Relaxed structures: HfTl on amorphous Al2O3

The learned potential PET-MAD made the oxide and the electrode by melting and quenching. DFT then relaxed the atoms toward forces of 0.1 eV/Å.

A periodic stack of oxide and electrode (Al58Hf24O87Tl23), relaxed in r2SCAN:
192
Lattice="10.5 0 0 0 10.5 0 0 0 27.1894" pbc="T T T"
O 8.872 2.281 0.143
O 9.037 5.684 0.245
O 0.792 6.647 0.178
O 4.376 10.109 0.277
Al 1.592 2.932 0.364
O 8.809 8.208 0.44
O 6.456 6.542 0.466
Al 8.414 10.017 0.49
O 3.384 2.484 0.588
Al 4.67 1.232 0.653
O 0.188 3.917 0.924
O 1.812 9.363 0.98
Al 5.075 5.651 1.114
O 1.024 1.405 1.334
O 3.447 6.282 1.359
Al 7.403 7.667 1.388
Al 10.39 5.558 1.506
O 6.892 9.283 1.529
Al 9.006 2.238 1.914
O 8.508 0.523 1.987
O 5.767 1.294 2.026
O 7.682 3.379 2.416
O 5.654 5.008 2.608
O 1.033 6.22 2.716
Al 1.986 9.438 2.708
Al 6.852 10.488 2.794
Al 2.722 6.425 2.949
O 7.304 6.988 3.029
Al 0.967 1.253 3.106
Al 7.531 5.091 3.095
O 9.3 5.459 3.057
Al 6.324 2.515 3.172
O 10.13 2.441 3.278
O 2.687 0.436 3.358
O 0.382 10.004 3.363
O 2.721 8.085 3.632
O 3.19 5.162 4.026
O 7.143 1.234 4.136
O 6.028 9.365 4.129
O 5.002 3.017 4.16
Al 0.022 6.122 4.18
Al 4.988 4.839 4.358
Al 6.496 7.655 4.439
O 6.994 4.657 4.727
O 1.362 1.93 4.901
Al 10.483 3.054 4.92
O 5.215 6.566 4.97
O 0.274 7.663 5.015
Al 0.03 9.422 4.995
Al 2.577 0.706 5.128
O 0.672 4.715 5.083
Al 2.463 8.184 5.459
Al 2.485 4.886 5.727
O 1.683 9.759 5.714
Al 5.29 10.02 5.666
O 4.207 0.973 5.773
Al 7.785 1.298 5.782
O 8.982 2.746 5.817
O 9.124 10.178 5.751
Al 4.921 2.649 5.901
O 7.356 7.752 5.983
O 4.166 4.239 6.138
O 4.163 8.716 6.113
Al 7.677 3.988 6.218
O 2.756 6.622 6.258
O 6.586 2.582 6.48
Al 4.508 6.985 6.561
O 6.75 10.447 6.58
Al 8.004 9.216 6.738
O 8.004 5.263 7.285
Al 7.314 6.779 7.641
O 5.517 6.779 7.985
Tl 1.441 3.668 8.11
O 8.219 8.293 8.232
Tl 0.429 0.859 8.732
Tl 3.839 2.191 9.286
Tl 4.32 9.638 9.715
Tl 1.803 6.309 9.826
Hf 9.085 9.172 9.914
Hf 4.755 6.335 10.148
Tl 7.534 5.324 10.538
Tl 8.11 1.316 10.609
Tl 10.235 3.962 10.616
Tl 1.358 9.142 10.89
Hf 5.615 3.309 11.387
Tl 7.013 8.228 11.646
Hf 9.91 6.822 11.791
Tl 2.75 3.984 11.936
Hf 0.574 1.504 12.111
Tl 3.725 1.069 12.41
Hf 4.419 8.619 12.696
Hf 2.194 6.776 12.847
Hf 6.56 0.519 13.034
Hf 8.01 3.241 13.049
Hf 9.372 9.471 13.11
Hf 5.296 5.82 13.226
Hf 0.178 4.26 13.748
Hf 1.73 9.633 13.883
Tl 8.226 6.157 14.142
Hf 2.201 2.095 14.725
Hf 5.414 3.057 14.714
Hf 9.867 1.524 14.761
Hf 6.576 8.531 14.783
Hf 0.378 7.246 15.094
Tl 2.871 4.968 15.244
Hf 4.421 0.066 15.306
Hf 3.535 7.812 15.423
Hf 7.14 0.989 16.004
Hf 8.118 3.787 16.011
Tl 5.836 5.87 16.428
Tl 9.11 9.219 16.39
Hf 1.415 10.44 16.721
Tl 0.551 3.686 16.849
Tl 3.742 2.019 17.479
Tl 9.018 6.308 17.461
Tl 5.905 9.237 17.787
Tl 9.214 1.42 18.079
Hf 6.237 2.972 18.496
Tl 3.108 8.858 18.6
Tl 1.212 1.798 19.633
O 5.129 4.585 19.633
O 2.221 5.758 19.682
O 9.865 7.151 19.763
O 7.805 4.07 19.865
O 6.329 1.798 20.183
Al 3.658 5.228 20.448
Al 6.587 5.171 20.435
Al 0.803 6.422 20.405
O 7 6.823 20.382
Al 9.398 3.629 20.704
O 7.625 9.17 20.678
Al 6.765 0.141 20.831
Al 8.563 7.698 20.751
Al 5.823 8.026 21.156
O 0.101 4.894 21.347
O 4.299 6.776 21.339
O 5.241 9.777 21.443
O 1.423 7.501 21.729
Al 6.602 2.701 21.771
O 3.02 4.229 21.915
O 6.216 4.547 22.105
O 8.478 3.084 22.156
O 7.275 0.951 22.31
O 9.133 7.402 22.445
O 4.978 2.091 22.607
Al 1.335 4.591 22.604
Al 2.963 6.997 22.646
Al 4.59 0.254 22.724
O 6.458 7.531 22.785
Al 3.182 2.691 23.026
O 2.899 0.726 23.079
Al 5.879 5.897 23.234
Al 0.258 7.428 23.257
Al 8.381 1.809 23.352
O 1.426 3.034 23.429
O 1.515 6.07 23.597
O 3.308 8.552 23.614
O 0.524 9.203 23.791
O 4.269 6.2 23.889
Al 7.991 7.518 23.863
Al 2.157 9.874 24.002
O 9.794 1.155 24.148
O 5.315 0.21 24.349
O 8.049 9.29 24.401
Al 5.408 1.979 24.57
O 7.168 2.251 24.564
O 7.064 6.01 24.61
Al 0.361 2.54 24.745
O 3.95 3.01 24.651
Al 9.682 9.938 24.759
O 9.622 7.288 24.882
Al 4.302 7.657 24.859
O 9.905 3.87 25.181
Al 6.525 9.77 25.258
O 5.737 8.28 25.503
O 2.162 10.064 25.753
O 1.191 1.911 26.133
Al 6.662 5.455 26.226
O 3.195 7.522 26.238
Al 7.322 2.172 26.399
Al 3.937 3.507 26.364
O 7.311 0.297 26.477
O 5.462 2.144 26.455
O 7.433 3.968 26.515
O 9.954 10.155 26.519
O 2.39 4.421 26.647
Al 9.765 7.098 26.607
O 4.969 4.911 26.687
Al 9.239 3.99 26.765
Al 1.026 0.313 27.047
Al 2.411 6.13 27.013
Al 3.085 9.156 26.962

A periodic stack of oxide and electrode (Al58Hf24O87Tl23), relaxed in r2SCAN:
192
Lattice="10.5 0 0 0 10.5 0 0 0 27.9955" pbc="T T T"
O 9.646 0.504 0.066
O 2.352 1.557 0.26
O 6.944 2.083 0.27
O 6.733 7.188 0.488
O 2.059 9.588 0.515
Al 2.063 7.678 0.679
Al 8.033 0.777 0.846
Al 0.16 9.65 0.831
O 3.979 7.762 0.935
O 4.973 3.327 1.045
O 0.215 2.876 1.088
Al 6.82 3.793 1.085
Al 1.333 4.379 1.297
O 2.142 6.074 1.518
O 0.446 7.994 1.608
Al 2.248 0.554 1.659
O 10.276 5.059 1.965
Al 7.077 6.898 2.241
Al 9.613 3.441 2.342
O 6.532 5.237 2.261
O 0.68 0.158 2.359
O 7.883 3.286 2.398
O 8.395 0.33 2.466
Al 4.029 3.011 2.499
Al 10.384 6.676 2.638
Al 4.364 7.936 2.647
O 2.531 3.941 2.676
O 3.522 1.263 2.767
O 8.665 7.024 3.039
O 6.076 8.176 3.013
Al 2.556 5.651 3.169
Al 9.813 0.636 3.407
O 4.026 6.467 3.598
O 3.507 9.155 3.599
O 9.973 2.407 3.753
Al 6.955 4.212 3.826
O 5.078 3.437 3.867
O 1.106 6.285 3.924
Al 4.038 0.287 4.146
O 8.859 4.799 4.509
O 5.781 0.163 4.586
Al 6.305 8.941 4.67
O 6.646 5.843 4.793
Al 8.356 6.516 4.829
O 7.382 2.864 5.049
O 9.782 10.329 4.977
Al 9.152 3.197 5.146
Al 4.989 6.302 5.169
O 7.784 8.302 5.282
O 2.689 2.608 5.538
Al 4.23 3.472 5.473
Al 3.259 8.685 5.476
O 4.965 8.063 5.553
Al 6.51 1.477 5.729
Al 0.965 6.348 5.732
O 9.842 7.109 5.726
O 3.262 10.454 5.733
Al 9.393 8.813 5.909
O 4.177 5.078 6.002
O 2.112 7.613 6.055
O 0.931 4.742 6.348
O 4.983 2.113 6.381
O 10.085 2.34 6.422
Al 9.404 0.68 6.632
Al 1.282 3.082 6.59
O 7.689 0.731 6.678
Al 3.375 1.347 6.896
O 9.805 9.648 7.387
O 2.025 2.035 7.83
Tl 7.05 8.375 8.584
Tl 4.471 10.338 9.215
Tl 0.274 8.513 9.598
Tl 6.337 4.813 9.884
Tl 1.579 1.517 10.089
Tl 4.356 7.066 10.232
Tl 7.581 0.411 10.746
Tl 8.492 7.124 11.182
Tl 10.012 3.278 11.285
Hf 2.599 9.453 11.452
Tl 1.221 5.794 11.616
Tl 4.684 1.255 12.175
Hf 7.145 3.15 12.309
Tl 4.082 4.266 12.325
Hf 5.695 8.956 12.298
Tl 10.046 10.327 12.379
Hf 1.923 1.804 13.101
Hf 3.581 7.191 13.208
Hf 6.481 6.101 13.3
Hf 9.187 5.197 13.616
Hf 0.987 7.972 13.584
Hf 8.382 8.264 13.977
Hf 7.091 0.592 14.179
Hf 9.676 2.226 14.269
Hf 3.306 10.009 14.405
Hf 1.744 4.654 14.524
Hf 4.267 2.731 14.945
Hf 7.23 3.473 15.21
Hf 5.683 8.523 15.259
Hf 0.255 10.001 15.349
Tl 4.638 5.544 15.659
Tl 10.337 6.901 16.056
Hf 2.593 7.64 16.154
Hf 1.517 2.092 16.257
Hf 7.455 6.227 16.305
Hf 9.897 4.123 16.686
Tl 5.874 0.866 16.758
Tl 8.071 9.105 16.935
Hf 9.032 1.396 17.056
Hf 2.168 4.843 17.538
Tl 3.34 9.99 17.646
Tl 3.948 2.658 18.128
Tl 0.286 9.909 18.577
Tl 7.56 3.466 18.679
Tl 5.238 5.49 18.68
Hf 0.577 2.804 19.208
Tl 0.776 6.864 19.244
Al 3.503 10.319 20.356
O 4.378 1.382 20.864
O 7.695 8.13 20.898
O 7.365 0.563 20.963
O 1.879 2.493 21.007
O 9.851 3.12 21.006
O 2.069 9.904 21.167
Al 8.645 1.808 21.34
O 9.789 0.436 21.365
O 4.804 9.535 21.406
Al 8.464 9.575 21.507
Al 5.76 0.55 21.641
Al 3.5 2.624 21.705
O 3.976 4.312 21.808
Al 7.231 6.872 21.93
O 5.388 6.851 21.998
Al 0.593 9.934 21.996
Al 0.708 3.136 22.135
O 7.092 4.995 22.275
O 9.98 8.587 22.26
Al 5.319 5.161 22.439
Al 4.557 8.281 22.586
O 1.456 4.493 22.936
O 8.179 2.321 23.037
O 5.875 1.204 23.247
O 8.046 9.856 23.256
O 3.574 2.559 23.546
Al 8.017 4.04 23.497
O 7.839 7.178 23.56
O 3.097 8.317 23.624
O 0.425 2.416 23.73
Al 3.11 4.317 23.667
O 0.922 10.234 23.755
Al 9.13 8.431 23.85
Al 7.574 0.842 24.131
O 4.728 5.075 24.124
O 5.481 8.631 24.063
O 9.463 4.689 24.275
Al 1.601 8.771 24.459
Al 4.842 1.696 24.648
Al 0.577 4.025 24.59
Al 0.263 1.04 24.77
O 0.158 7.806 24.754
Al 6.809 7.814 24.865
O 7.217 4.084 25.098
Al 4.054 9.11 25.093
O 2.18 4.681 25.195
O 3.864 0.376 25.27
O 9.121 0.63 25.281
O 6.43 0.811 25.548
O 8.19 8.644 25.561
Al 5.575 4.751 25.682
O 6.463 6.462 25.99
O 2.457 9.092 25.971
O 4.943 3.032 26.068
Al 8.804 4.359 26.053
O 1.293 1.199 26.168
O 10.306 3.41 26.254
Al 0.026 7.316 26.448
O 5.157 8.672 26.525
O 9.268 6.097 26.649
Al 8.877 9.947 26.667
Al 2.595 5.322 26.768
Al 2.741 0.281 26.86
O 4.324 5.729 26.903
Al 5.929 10.255 26.864
O 1.607 6.801 27.112
Al 7.663 6.309 27.294
O 10.115 8.775 27.299
Al 0.932 2.48 27.458
O 7.555 4.583 27.63
Al 5.092 7.231 27.581
O 4.608 0.583 27.691
Al 5.23 2.229 27.655
O 1.969 4.032 27.718
O 7.394 9.988 27.758

A periodic stack of oxide and electrode (Al58Hf24O87Tl23), relaxed in r2SCAN:
192
Lattice="10.5 0 0 0 10.5 0 0 0 27.7292" pbc="T T T"
O 3.534 1.468 0.009
O 8.728 8.438 0.141
O 0.562 10.459 0.409
O 6.395 0.019 0.48
O 6.147 7.427 0.538
O 8.59 1.753 0.572
Al 6.88 5.876 0.826
Al 7.037 8.882 0.828
Al 9.812 7.212 0.896
Al 10.105 1.126 1.185
Al 3.8 6.021 1.381
O 5.383 5.061 1.534
Al 2.706 1.496 1.588
Al 2.298 8.761 1.57
O 8.43 6.403 1.747
Al 7.458 0.897 1.877
O 0.814 7.646 1.858
O 0.994 1.912 2.157
O 3.644 2.853 2.181
O 3.58 7.637 2.304
O 6.424 2.184 2.385
O 2.521 5.234 2.418
O 2.741 10.36 2.356
O 7.292 9.578 2.496
Al 5.36 3.509 2.567
O 9.225 0.767 2.712
Al 1.35 6.389 3.116
Al 8.585 5.972 3.433
Al 2.885 3.75 3.553
O 10.338 5.562 3.565
Al 0.052 1.361 3.668
O 7.55 4.645 3.862
O 4.557 4.24 4.029
Al 2.696 0.224 4.121
Al 7.2 8.927 4.113
Al 3.928 7.771 4.162
O 8.42 7.569 4.274
O 2.03 7.382 4.412
O 5.788 7.889 4.372
O 0.963 0.071 4.548
O 2.992 1.94 4.493
O 10.126 2.703 4.656
O 1.807 4.451 4.82
O 3.706 9.476 4.792
Al 0.02 4.422 4.999
O 7.224 10.163 5.478
O 5.705 2.358 5.64
Al 7.603 4.339 5.592
Al 4.673 4.874 5.648
O 4.152 6.577 5.597
O 9.123 5.402 5.829
Al 8.931 7.197 5.945
Al 4.026 2.148 5.976
Al 5.824 7.19 6.088
Al 1.578 7.446 6.146
O 10.378 8.16 6.141
Al 6.991 1.366 6.19
O 6.271 5.357 6.22
Al 0.525 9.861 6.189
O 8.151 2.751 6.318
Al 9.881 2.299 6.461
O 3.627 3.798 6.631
Al 3.747 9.62 6.623
Al 1.979 4.443 6.686
O 10.076 0.637 6.801
O 0.45 3.62 6.818
O 7.485 7.754 6.775
O 2.062 9.053 6.783
O 3.693 0.786 6.939
O 5.196 8.684 7.006
O 1.69 6.066 7.106
Al 6.844 9.382 7.234
O 6.85 0.581 7.792
Tl 2.389 1.387 9.517
Hf 6.614 0.692 9.863
Tl 6.173 5.952 10.007
Tl 1.599 7.209 9.954
Tl 8.225 3.325 10.138
Tl 9.881 0.375 10.17
Tl 4.244 9.465 10.32
Tl 3.29 4.524 10.74
Tl 7.355 8.702 11.022
Tl 9.179 6.139 11.466
Tl 4.894 2.109 11.763
Tl 1.767 9.865 12.061
Tl 4.178 7.258 12.428
Hf 8.057 0.897 12.594
Tl 10.381 3.16 12.601
Tl 7.049 4.281 12.845
Tl 1.385 6.142 13.072
Hf 9.699 8.592 13.401
Hf 5.385 9.93 13.466
Hf 6.869 7.144 13.824
Hf 4.112 4.686 14.017
Tl 2.943 1.496 14.312
Hf 0.063 0.61 14.563
Hf 5.751 2.056 14.675
Hf 2.349 8.892 14.826
Hf 9.508 5.838 14.903
Tl 8.583 2.722 15.246
Hf 7.799 10.186 15.276
Hf 0.984 3.47 15.514
Hf 6.472 4.869 15.868
Tl 1.937 6.164 16.184
Hf 4.733 7.205 16.204
Hf 10.299 8.875 16.476
Hf 4.812 10.285 16.534
Hf 3.976 3.392 16.809
Hf 7.759 7.178 16.88
Tl 1.961 0.758 17.154
Hf 9.166 4.512 17.533
Tl 6.644 2.258 17.732
Hf 9.722 1.331 17.828
Tl 7.47 9.808 18.112
Hf 2.619 8.693 18.265
Tl 1.452 3.655 18.51
Tl 0.183 6.735 18.659
Hf 6.414 5.319 18.985
Hf 3.475 5.863 18.977
Hf 5.358 8.128 18.967
O 9.448 0.959 19.852
O 2.439 9.372 20.541
Al 8.611 9.846 20.485
Al 8.203 2.077 20.552
O 10.238 9.113 20.837
O 7.01 5.875 20.935
O 6.952 3.356 21.022
O 2.919 6.022 20.976
Al 3.288 7.844 21.041
O 5.581 8.714 21.045
O 4.817 1.18 21.193
O 7.49 0.553 21.327
O 1.411 1.456 21.34
Al 1.076 10.121 21.342
O 9.336 3.155 21.502
O 9.689 5.923 21.491
O 3.661 3.346 21.628
Al 8.287 4.723 21.581
Al 3.151 1.623 21.659
Al 5.417 2.839 21.657
Al 6.683 7.432 21.68
O 8.135 8.385 21.725
Al 5.899 10.357 21.721
Al 9.747 7.663 21.756
Al 0.421 2.788 22.148
Al 2.84 4.815 22.211
O 1.147 4.397 22.561
O 3.39 7.871 22.787
O 0.894 9.907 23.094
Al 10.299 5.54 23.262
O 6.186 7.035 23.344
O 0.137 7.33 23.288
O 3.132 1.134 23.366
O 5.569 2.686 23.422
O 8.42 5.084 23.379
O 5.582 10.29 23.447
O 3.885 5.214 23.642
O 0.468 2.177 23.818
Al 4.415 6.958 23.816
Al 1.601 0.664 24.169
Al 4.705 1.267 24.245
Al 1.097 8.445 24.332
Al 7.26 5.987 24.387
Al 4.941 3.982 24.52
O 0.144 5.002 25.007
Al 5.743 9.371 24.991
O 2.188 9.689 25.143
O 6.08 5.048 25.177
O 3.974 2.729 25.292
O 4.612 7.952 25.327
Al 0.355 3.103 25.375
O 1.955 7.059 25.36
O 7.335 9.127 25.51
O 8.448 6.629 25.571
O 4.969 0.288 25.748
O 10.402 8.939 25.721
O 1.366 1.406 25.922
Al 8.75 8.369 26.052
O 9.291 3.324 26.188
Al 9.229 5.187 26.36
Al 1.488 5.657 26.41
Al 3.22 7.751 26.416
Al 2.756 2.422 26.464
O 1.72 3.849 26.498
Al 1.218 9.937 26.629
O 6.274 2.493 26.917
Al 7.868 2.983 27.237
Al 5.363 1.093 27.258
O 10.469 6.056 27.401
O 3.083 6.24 27.468
O 7.842 4.769 27.55
O 2.524 8.91 27.563

A periodic stack of oxide and electrode (Al58Hf24O87Tl23), relaxed in r2SCAN:
192
Lattice="10.5 0 0 0 10.5 0 0 0 27.5642" pbc="T T T"
O 7.812 3.212 0.119
O 8.736 5.816 0.112
O 8.068 0.47 0.213
Al 4.729 5.186 0.442
O 5.161 3.404 0.658
O 5.731 6.572 0.73
Al 7.512 7.055 0.686
O 3.016 5.311 0.933
O 4.461 0.722 1.015
O 3.612 8.538 1.056
Al 1.942 7.617 1.198
Al 2.755 10.176 1.229
O 0.481 6.411 1.3
Al 0.649 2.105 1.357
Al 6.754 3.263 1.562
O 6.872 8.581 1.62
O 1.258 9.18 1.821
Al 8.388 0.695 1.903
O 1.454 3.532 1.866
Al 5.16 8.088 1.927
O 2.055 1.156 1.956
O 6.859 1.576 2.345
O 9.739 1.787 2.379
O 8.237 6.719 2.373
Al 1.997 5.134 2.502
Al 5.256 0.793 2.604
O 9.08 9.774 2.581
O 6.598 4.52 2.711
Al 9.936 6.331 2.762
O 2.449 6.861 2.792
Al 8.063 8.425 2.98
Al 2.637 2.522 3.094
O 5.113 9.623 3.112
O 3.205 4.203 3.498
O 5.069 7.056 3.457
Al 0.409 9.232 3.473
O 4.248 1.779 3.662
O 0.46 5.249 3.691
Al 6.361 5.814 3.86
O 9.816 7.784 3.865
Al 10.224 1.639 4.095
O 1.388 2.185 4.321
Al 3.183 7.45 4.303
O 1.96 8.843 4.393
O 7.303 8.404 4.602
O 10.366 10.475 4.679
Al 5.652 9.162 4.77
O 8.873 2.337 4.977
Al 3.799 4.628 5.114
O 7.802 5.845 5.087
O 5.494 5.069 5.294
O 6.008 0.336 5.356
Al 0.886 5.348 5.434
O 2.643 5.987 5.37
Al 8.82 7.395 5.445
Al 4.64 1.732 5.479
O 4.128 8.565 5.53
Al 7.437 1.377 5.819
O 6.253 2.693 5.897
Al 2.609 9.585 5.884
O 3.147 0.755 6.035
O 3.503 3.147 6.006
Al 7.071 4.331 5.964
Al 1.898 2.262 6.07
O 10.355 6.55 6.175
O 0.712 3.803 6.27
Al 10.101 10.351 6.511
Al 9.683 2.736 6.646
O 9.24 8.688 6.664
O 0.496 1.453 6.857
O 8.63 0.875 6.966
O 1.193 9.266 6.952
O 8.374 3.888 7.107
Al 0.179 7.836 7.388
Tl 2.939 5.381 8.971
Tl 6.103 8.512 9.249
Tl 8.512 3.958 9.529
Tl 0.21 6.734 9.842
Tl 6.949 1.056 10.079
Tl 2.301 2.602 10.567
Tl 5.531 5.155 10.742
Hf 9.931 1.277 10.993
Tl 8.974 9.026 11.069
Tl 1.613 9.445 11.239
Tl 4.334 0.176 11.495
Hf 0.062 4.292 11.822
Hf 8.087 6.378 11.836
Hf 7.601 3.312 12.222
Tl 5.618 8.064 12.567
Tl 3.183 5.607 12.693
Hf 4.699 2.917 12.87
Hf 0.524 6.957 12.94
Hf 7.324 0.23 13.08
Hf 2.108 1.558 13.354
Hf 10.448 9.859 13.741
Hf 9.638 2.109 13.816
Hf 2.72 8.623 14.147
Hf 5.957 5.394 14.229
Hf 9.018 4.99 14.354
Tl 8.358 7.848 14.461
Hf 1.347 4.322 14.629
Hf 4.614 0.376 14.68
Hf 6.851 2.508 15.064
Hf 3.817 3.049 15.603
Hf 1.643 0.415 16.032
Tl 5.746 8.285 16.027
Hf 8.199 10.389 15.984
Tl 3.238 6.185 16.126
Hf 0.412 8.039 16.087
Hf 9.788 2.452 16.709
Tl 7.45 4.722 17.059
Tl 0.233 5.336 17.245
Tl 4.879 0.852 17.544
Tl 2.874 8.828 17.883
Hf 8.625 7.301 18.106
Tl 1.823 2.735 18.209
Tl 4.774 4.123 18.361
Hf 9.982 10.451 18.382
Hf 7.435 2.057 18.53
Tl 6.978 9.608 18.878
Tl 5.249 7.014 19.154
O 9.183 6.61 19.97
O 10.464 0.628 20.389
Al 9.782 8.256 20.532
O 2.886 0.618 20.677
O 7.793 2.156 20.675
O 1.051 8.518 20.99
Al 1.406 10.283 21.013
Al 9.488 1.896 21.188
Al 9.331 5.267 21.159
O 10.156 3.569 21.321
O 4.993 3.101 21.441
O 7.541 4.735 21.415
Al 3.597 1.922 21.521
O 0.801 5.899 21.553
Al 6.751 3.193 21.735
O 6.15 7.509 21.922
O 8.854 8.809 21.856
O 2.608 3.36 21.96
Al 1.129 4.256 22.093
Al 1.907 7.272 22.108
O 3.334 5.991 22.37
O 3.404 8.44 22.376
Al 4.109 4.373 22.483
Al 7.338 8.712 22.639
O 9.008 6.028 22.747
Al 7.199 6.113 22.665
O 1.483 0.036 22.794
O 9.391 1.268 22.949
Al 4.632 7.168 22.864
O 4.056 1.043 23.075
O 5.67 5.267 23.101
Al 3.17 9.998 23.146
O 6.75 10.215 23.183
O 6.682 2.391 23.425
Al 7.758 0.98 23.71
O 0.682 4.595 23.774
O 1.08 7.511 23.847
Al 0.309 0.697 23.907
Al 10.319 6.211 23.876
O 7.416 7.529 23.991
Al 5.021 2.062 24.166
O 4.286 3.654 24.169
O 4.858 7.017 24.678
O 3.111 9.386 24.814
O 0.95 2.085 24.852
Al 5.085 5.187 24.916
Al 0.237 3.71 25.206
Al 1.487 8.576 25.302
O 0.569 10.143 25.324
O 8.083 0.691 25.431
O 9.636 5.939 25.456
Al 6.47 7.495 25.461
O 9.057 3.324 25.583
O 4.798 1.318 25.808
O 6.681 5.474 25.751
O 5.743 9.299 26.078
Al 4.172 10.072 26.057
Al 1.397 1.117 26.325
Al 8.229 4.777 26.334
O 4.054 4.941 26.359
O 0.906 4.627 26.607
Al 7.405 9.849 26.571
Al 8.69 1.906 26.744
O 7.728 8.081 26.714
O 1.274 7.582 26.798
O 2.647 2.553 27
O 2.627 10.467 27.002
Al 2.527 4.323 27.091
Al 10.479 6.21 27.068
O 0.006 1.672 27.335
Al 4.299 2.05 27.407

A periodic stack of oxide and electrode (Al58Hf24O87Tl23), relaxed in r2SCAN:
192
Lattice="10.5 0 0 0 10.5 0 0 0 26.9204" pbc="T T T"
O 7.71 8.047 0.127
Al 10.214 2.978 0.27
Al 6.238 7.005 0.253
Al 0.393 6.006 0.625
O 7.08 5.537 0.813
O 2.09 5.892 0.832
O 9.356 1.444 0.881
O 1.518 2.754 0.984
O 6.812 2.987 1.127
O 4.293 4.207 1.124
O 4.663 1.329 1.189
Al 7.582 1.373 1.246
O 2.595 8.99 1.216
O 10.122 4.544 1.286
Al 5.116 10.083 1.406
Al 10.147 10.381 1.377
O 6.866 10.231 1.462
O 5.767 7.929 1.772
Al 7.603 8.665 1.848
Al 5.212 2.848 1.865
O 0.282 7.292 1.871
Al 3.026 5.052 2.038
O 1.093 0.496 2.112
Al 2.003 7.638 2.175
O 9.164 9.341 2.515
Al 7.25 5.56 2.593
Al 1.593 2.259 2.678
Al 2.562 10.178 2.749
O 3.327 6.662 2.817
O 8.023 7.136 2.808
O 7.822 1.532 3.041
Al 9.9 4.312 3.033
O 4.375 9.798 3.015
O 8.174 4.247 3.244
Al 4.94 7.179 3.227
O 2.416 4.005 3.334
Al 9.684 7.493 3.252
O 5.729 5.613 3.432
O 0.083 2.783 3.514
O 2.774 1.27 3.605
O 5.652 2.993 3.553
O 1.77 8.847 3.661
O 10.215 5.761 3.916
Al 7.415 2.925 4.185
Al 8.322 0.443 4.342
O 10.121 0.22 4.727
Al 5.179 9.752 4.659
O 6.848 10.13 4.715
Al 5.165 4.204 4.793
O 5.097 7.968 4.803
O 10.087 7.926 4.936
Al 0.647 9.303 4.985
Al 10.378 1.964 5.127
Al 2.527 4.197 5.202
Al 3.087 1.558 5.314
O 8.601 2.088 5.289
O 3.98 5.45 5.351
O 3.922 3.059 5.51
O 6.748 4.042 5.592
Al 10.331 6.249 5.639
O 1.514 2.409 5.679
O 3.883 10.477 5.748
O 1.375 5.34 6.019
Al 4.748 6.838 6.152
O 8.939 5.773 6.622
O 1.366 9.575 6.561
Al 7.317 5.056 6.944
O 3.347 7.656 6.895
O 6.083 6.307 7.139
Al 3.102 9.473 7.136
Hf 2.072 6.29 7.727
Tl 7.731 9.009 7.908
Tl 8.76 1.512 8.263
Hf 0.205 9.401 8.362
Hf 9.52 6.546 8.542
Tl 0.637 3.373 8.83
Tl 5.509 2.056 8.913
Tl 4.255 4.72 8.939
Tl 2.381 0.849 9.43
Tl 7.96 4.186 9.651
Hf 6.491 6.971 9.792
Hf 4.268 9.093 9.871
Tl 1.431 7.584 10.267
Hf 7.024 0.035 10.48
Tl 10.297 0.609 10.971
Hf 9.09 8.235 11.011
Tl 2.88 3.397 11.241
Hf 0.399 4.979 11.367
Hf 3.856 6.441 11.445
Hf 4.456 0.991 11.786
Hf 5.758 3.929 11.832
Hf 8.72 2.755 12.24
Hf 8.064 5.786 12.324
Hf 5.769 8.666 12.33
Hf 2.368 9.54 12.292
Hf 1.367 1.782 13.37
Hf 0.491 7.183 13.387
Tl 9.197 9.652 13.566
Tl 6.668 1.087 13.658
Hf 2.529 4.893 13.733
Tl 5.521 6.019 14.065
Hf 10.268 4.265 14.285
Tl 3.226 7.815 14.528
Hf 7.332 3.851 14.739
Hf 3.874 0.241 14.767
Tl 4.461 3.121 15.002
Hf 9.416 1.625 15.264
Hf 1.115 9.985 15.378
Tl 8.819 6.61 15.498
Tl 6.378 8.782 15.472
Hf 1.744 2.412 16.16
Tl 1.573 5.798 16.5
Tl 6.41 1.404 17.029
Tl 9.159 9.261 17.137
Tl 9.037 3.735 17.384
Tl 6.257 5.864 17.425
Tl 2.478 8.563 17.78
O 2.851 3.213 19.68
O 3.961 8.1 19.851
Al 8.658 3.892 20.098
O 6.973 9.626 20.238
O 7.032 4.438 20.339
O 9.54 7.718 20.384
O 8.464 2.081 20.463
Al 2.62 4.701 20.514
Al 1.934 2.059 20.592
O 1.742 6.279 20.55
O 6.414 7.181 20.569
Al 5.415 8.725 20.56
O 0.402 2.943 20.658
Al 7.933 8.13 20.722
O 0.895 0.548 20.805
Al 7.35 0.766 20.983
Al 5.994 5.535 21.079
O 9.712 5.019 21.241
O 4.168 5.438 21.186
Al 0.056 6.599 21.194
Al 3.104 7.351 21.197
Al 9.929 1.475 21.343
O 5.93 1.312 21.73
O 2.108 8.679 21.813
O 8.827 0.099 21.906
O 2.963 1.283 21.94
O 4.886 9.199 22.131
Al 1.845 10.368 22.114
O 2.059 4.239 22.224
Al 0.261 3.893 22.252
O 7.815 8.066 22.522
Al 4.549 1.661 22.667
O 10.28 2.288 22.904
O 6.376 5.485 22.921
Al 3.505 4.881 23.027
O 3.201 6.824 23.047
O 4.699 3.413 23.107
O 0.35 6.984 23.059
Al 8.552 9.499 23.222
Al 1.754 8.092 23.487
Al 6.949 7.007 23.645
Al 5.472 9.609 23.683
O 1.188 9.91 23.704
Al 6.31 3.872 23.767
O 7.626 2.719 23.881
O 10.078 4.517 23.851
O 7.123 10.17 24.006
O 4.69 0.663 24.225
Al 9.883 6.141 24.336
O 5.54 7.883 24.349
Al 9.646 2.864 24.508
O 9.536 8.957 24.533
Al 7.594 1.185 24.785
O 3.521 5.169 24.786
O 8.228 6.672 24.774
Al 3.993 6.958 24.845
O 9.342 1.038 24.953
O 2.664 8.172 25.154
Al 0.148 10.314 25.183
O 6.03 4.186 25.526
O 0.637 2.813 25.628
O 3.741 2.615 25.955
O 10.347 6.667 26.024
Al 9.148 8.073 26.017
O 1.811 0.37 26.057
Al 4.873 1.156 26.065
O 8.83 3.54 26.138
O 6.649 1.283 26.226
Al 4.359 4.465 26.19
Al 2.077 2.128 26.323
O 4.795 6.437 26.408
Al 2.797 9.425 26.431
O 4.502 9.909 26.597
Al 7.301 4.057 26.75
O 10.186 9.435 26.794
